Relaxed surfaces of SnPt2O6 (C2/m)

Miller indices refer to the conventional cell with roughly a = 77.8 Å, b = 3.1 Å, c = 4.8 Å, beta = 92.9°. A slab's termination, or an adsorbate's site, needn't be the most stable one. Unless it was free, the lattice is the bulk crystal's, which may come from another functional.

A (001) slab (90 O, 30 Pt and 15 Sn atoms), relaxed in r2SCAN:
135
Lattice="3.147 0 0 1.5735 39.3526 0 0 0 30.3748" pbc="T T F"
O 3.147 1.97 6.837
Sn 1.574 2.489 7.915
O 3.147 3.54 8.88
O 1.574 0.951 9.324
O 3.147 35.655 9.44
O 1.574 6.033 9.464
O 1.574 32.778 9.568
O 3.147 8.689 9.739
O 3.147 30.134 9.773
O 1.574 11.352 9.934
O 1.574 27.468 9.914
O 3.147 14.025 10.035
O 1.574 22.099 10.037
O 3.147 24.79 9.994
O 1.574 16.71 10.068
O 3.147 19.403 10.062
Sn 3.147 4.997 10.335
Sn 1.574 34.801 10.309
Sn 3.147 0.259 10.486
Pt 1.574 7.724 10.595
Pt 3.147 32.017 10.578
Pt 3.147 10.411 10.81
Pt 1.574 29.319 10.754
Pt 1.574 13.111 10.941
Pt 1.574 23.919 10.941
Pt 3.147 26.62 10.876
Pt 3.147 15.813 10.993
Pt 1.574 18.515 10.997
Pt 3.147 21.217 10.977
O 3.147 38.58 11.235
O 1.574 4.081 11.324
O 3.147 33.82 11.411
O 3.147 6.783 11.463
O 1.574 31.169 11.567
O 1.574 9.443 11.67
O 3.147 28.463 11.73
O 3.147 1.724 11.849
O 3.147 12.171 11.833
O 1.574 25.745 11.829
O 1.574 14.899 11.908
O 3.147 17.617 11.925
O 1.574 20.327 11.911
O 3.147 23.034 11.881
O 1.574 36.257 11.894
Sn 1.574 2.683 12.823
Sn 3.147 37.113 12.807
O 3.147 3.6 13.719
O 1.574 38.164 13.692
O 1.574 1.194 14.249
O 1.574 6.047 14.204
O 1.574 22.154 14.243
O 3.147 24.851 14.221
O 1.574 27.548 14.205
O 3.147 30.249 14.214
O 1.574 32.896 14.229
O 3.147 8.706 14.276
O 1.574 11.378 14.304
O 3.147 14.064 14.299
O 1.574 16.759 14.283
O 3.147 19.457 14.263
O 3.147 35.688 14.285
Pt 3.147 26.658 15.14
Pt 1.574 29.347 15.139
Sn 3.147 0.243 15.187
Sn 3.147 5.093 15.157
Pt 1.574 7.81 15.203
Pt 3.147 10.49 15.235
Pt 1.574 13.18 15.235
Pt 3.147 15.874 15.218
Pt 1.574 18.57 15.198
Pt 3.147 21.268 15.177
Pt 1.574 23.964 15.157
Pt 3.147 32.028 15.172
Sn 1.574 34.745 15.217
O 1.574 4.149 16.09
O 3.147 6.942 16.146
O 3.147 17.684 16.132
O 1.574 20.381 16.112
O 3.147 23.079 16.092
O 1.574 25.774 16.075
O 3.147 28.46 16.071
O 1.574 31.132 16.098
O 3.147 38.644 16.126
O 1.574 9.589 16.161
O 3.147 12.29 16.169
O 1.574 14.987 16.153
O 3.147 33.791 16.171
O 3.147 1.674 16.682
O 1.574 36.238 16.656
Sn 1.574 2.725 17.568
Sn 3.147 37.155 17.552
O 3.147 3.58 18.481
O 3.147 14.093 18.545
O 1.574 16.804 18.494
O 3.147 19.511 18.464
O 1.574 22.221 18.45
O 3.147 24.939 18.467
O 1.574 27.666 18.542
O 1.574 38.113 18.526
O 1.574 11.375 18.645
O 3.147 30.394 18.704
O 3.147 8.669 18.808
O 1.574 33.054 18.912
O 1.574 6.018 18.964
O 1.574 1.258 19.139
O 3.147 35.756 19.051
Pt 3.147 15.919 19.434
Pt 1.574 18.62 19.398
Pt 3.147 21.322 19.378
Pt 1.574 24.025 19.382
Pt 3.147 26.727 19.434
Pt 1.574 13.218 19.499
Pt 3.147 10.519 19.621
Pt 1.574 29.426 19.565
Pt 1.574 7.821 19.797
Pt 3.147 32.114 19.779
Sn 3.147 0.227 19.888
Sn 1.574 34.841 20.04
Sn 3.147 5.036 20.066
O 3.147 17.739 20.338
O 1.574 20.435 20.313
O 3.147 23.128 20.307
O 1.574 25.813 20.34
O 1.574 15.048 20.381
O 3.147 28.486 20.441
O 3.147 12.37 20.461
O 1.574 9.704 20.601
O 1.574 31.149 20.635
O 3.147 7.06 20.807
O 1.574 4.183 20.935
O 3.147 33.805 20.91
O 3.147 38.886 21.051
O 1.574 36.298 21.495
Sn 3.147 37.349 22.459
O 1.574 37.867 23.538
